Relaxed point defects in Sc4Bi3Se (Cmmm)

Each is one defect in a periodic cell, named by the atoms that it adds and removes. Nearby atoms may have rearranged, and its site needn't be the most stable one. Unless it was free, the lattice is the bulk crystal's, which may come from another functional.

One Se vacancy (Bi18Sc24Se5), relaxed in r2SCAN+rVV10:
47
Lattice="-4.1481 5.857 8.27 -4.1481 -5.857 8.27 16.5926 0 -8.27" pbc="T T T"
Bi 12.5 0 -6.198
Sc 10.286 0 -4.153
Sc 12.447 -3.015 -2.07
Se 8.296 0 -2.067
Sc 12.447 3.015 -2.07
Bi 12.427 0 -2.041
Sc 2.028 0 -0.116
Bi 6.221 -2.928 0.002
Bi 10.378 -2.938 0.002
Sc 6.306 0 0.018
Sc 10.24 0 -0.007
Bi 6.221 2.928 0.002
Bi 10.378 2.938 0.002
Sc 4.147 -3 2.071
Sc 8.298 -2.857 2.064
Bi 4.093 0 2.063
Se 8.284 0 2.063
Sc 8.298 2.857 2.064
Sc 4.147 3 2.071
Bi -2.067 -2.918 4.126
Bi 2.067 -2.919 4.133
Bi 6.223 -2.929 4.133
Sc 6.31 0 4.093
Sc 10.248 0 4.125
Bi -2.067 2.918 4.126
Bi 2.067 2.919 4.133
Bi 6.223 2.929 4.133
Sc 2.004 0 4.226
Sc -2.028 0 4.251
Sc 4.148 -3.032 6.202
Sc -0.003 -2.842 6.205
Se 0.004 0 6.234
Bi 4.148 0 6.202
Se 8.293 0 6.171
Sc -0.003 2.842 6.205
Sc 4.148 3.032 6.202
Sc 6.292 0 8.179
Bi -2.081 -2.939 8.279
Sc -1.952 0 8.28
Sc 1.986 0 8.312
Bi -2.081 2.939 8.279
Sc -4.148 -2.921 10.337
Bi -4.148 0 10.337
Se 0.012 0 10.342
Sc -4.148 2.921 10.337
Sc -1.943 0 12.412
Bi -4.131 0 14.446
